Relaxed structures: P4mm BaTiO3(100) on P4/nmm LaSF(001)

1 cell of BaTiO3(100) on 1 of LaSF(001), with [001] along [100]; the film is strained by +1.6% and +0.0% in the plane and −0.2% along its normal. The learned potential PET-MAD placed the film on the substrate, for up to three pairs of terminations. DFT then relaxed up to 6 Å on each side of the interface, with the rest of the substrate held and the rest of the film rigid, and the same atoms of each slab alone.

The interface (5 Ba, 6 F, 6 La, 15 O, 6 S and 5 Ti atoms), relaxed in r2SCAN+rVV10:
43
Lattice="4.0386 0 0 0 4.0386 0 0 0 51.84" pbc="T T F"
S 2.022 0.001 6.532
La 0.004 2.014 7.427
F 2.022 2.016 9.043
F 0.006 4.034 9.045
La 2.022 4.037 10.649
S 0 2.019 11.472
S 2.019 0 13.578
La 0 2.019 14.4
F 0 0 15.991
F 2.019 2.019 15.991
La 2.019 0 17.582
S 0 2.019 18.405
S 2.019 0 20.51
La 0.003 2.016 21.331
F 2.028 2.015 22.916
F 0.004 4.028 22.917
La 2.017 0.001 24.547
S 0.007 2.013 25.154
O 2.097 1.861 27.548
O 0.16 3.961 27.548
Ti 0.287 1.733 27.632
O 0.134 1.886 29.543
Ba 2.234 3.824 29.483
Ti 0.275 1.746 31.524
O 2.128 1.859 31.512
O 0.162 3.932 31.512
O 0.145 1.874 33.486
Ba 2.233 3.826 33.485
Ti 0.272 1.741 35.468
O 2.125 1.881 35.469
O 0.157 3.938 35.469
O 0.145 1.874 37.453
Ba 2.233 3.826 37.451
Ti 0.272 1.741 39.435
O 2.125 1.881 39.436
O 0.157 3.938 39.436
O 0.145 1.875 41.399
Ba 2.231 3.826 41.391
Ti 0.247 1.769 43.434
O 2.15 1.851 43.419
O 0.167 3.908 43.42
O 0.14 1.878 45.318
Ba 2.238 3.82 45.266

The strained slab of P4mm BaTiO3(100) alone (5 Ba, 15 O and 5 Ti atoms), relaxed in r2SCAN+rVV10:
25
Lattice="4.0386 0 0 0 4.0386 0 0 0 32" pbc="T T F"
O 2.077 1.898 7.122
O 0.124 3.984 7.122
Ti 0.277 1.746 7.233
Ba 2.228 3.833 9.012
O 0.147 1.875 9.099
Ti 0.282 1.739 11.097
O 2.129 1.859 11.082
O 0.164 3.931 11.082
O 0.151 1.87 13.053
Ba 2.239 3.823 13.052
Ti 0.277 1.738 15.035
O 2.131 1.877 15.036
O 0.163 3.934 15.037
O 0.151 1.87 17.02
Ba 2.239 3.823 17.019
Ti 0.277 1.738 19.002
O 2.131 1.877 19.003
O 0.163 3.934 19.004
O 0.15 1.871 20.967
Ba 2.237 3.823 20.959
Ti 0.253 1.765 23.001
O 2.156 1.848 22.987
O 0.172 3.904 22.987
Ba 2.243 3.817 24.834
O 0.146 1.874 24.886

The interface (5 Ba, 6 F, 6 La, 15 O, 6 S and 5 Ti atoms), relaxed in r2SCAN+rVV10:
43
Lattice="4.0386 0 0 0 4.0386 0 0 0 53.76" pbc="T T F"
S 2.022 0.001 6.963
La 0.004 2.014 7.859
F 2.022 2.016 9.474
F 0.006 4.034 9.476
La 2.022 4.037 11.08
S 0 2.019 11.904
S 2.019 0 14.009
La 0 2.019 14.831
F 0 0 16.423
F 2.019 2.019 16.423
La 2.019 0 18.014
S 0 2.019 18.836
S 2.019 0 20.942
La 0.001 2.02 21.767
F 0 0.001 23.375
F 2.021 2.018 23.375
La 2.02 4.038 24.974
S 0.001 2.019 25.798
O 2.013 0.02 28.94
Ba 0.05 1.983 29.023
Ti 2.11 3.962 30.844
O 4.012 0.002 30.876
O 2.033 2.06 30.876
O 2.01 0.024 32.881
Ba 0.051 1.983 32.885
O 3.988 0.033 34.845
O 2.02 2.089 34.845
Ti 2.135 3.932 34.844
O 2.008 0.026 36.829
Ba 0.057 1.978 36.828
O 3.988 0.033 38.812
O 2.02 2.089 38.812
Ti 2.135 3.932 38.811
O 2.008 0.026 40.796
Ba 0.057 1.978 40.794
Ti 2.139 3.93 42.749
O 3.983 0.019 42.766
O 2.017 2.093 42.766
O 2.006 0.029 44.745
Ba 0.051 1.982 44.833
Ti 2.136 3.936 46.617
O 3.934 0.051 46.735
O 1.984 2.14 46.736

The strained slab of P4mm BaTiO3(100) alone (5 Ba, 15 O and 5 Ti atoms), relaxed in r2SCAN+rVV10:
25
Lattice="4.0386 0 0 0 4.0386 0 0 0 32" pbc="T T F"
O 2.009 0.029 7.108
Ba 0.058 1.98 7.163
O 4.016 0.005 9.012
O 2.033 2.06 9.012
Ti 2.111 3.967 8.996
O 2.01 0.027 11.024
Ba 0.053 1.985 11.04
O 3.989 0.036 12.995
O 2.022 2.092 12.996
Ti 2.136 3.935 12.994
O 2.009 0.029 14.979
Ba 0.059 1.981 14.978
O 3.989 0.036 16.962
O 2.022 2.092 16.963
Ti 2.136 3.935 16.961
O 2.009 0.029 18.946
Ba 0.059 1.981 18.945
O 3.984 0.022 20.917
O 2.018 2.096 20.916
Ti 2.14 3.933 20.9
O 2.008 0.032 22.896
Ba 0.053 1.985 22.983
Ti 2.137 3.939 24.767
O 3.936 0.054 24.885
O 1.986 2.143 24.886
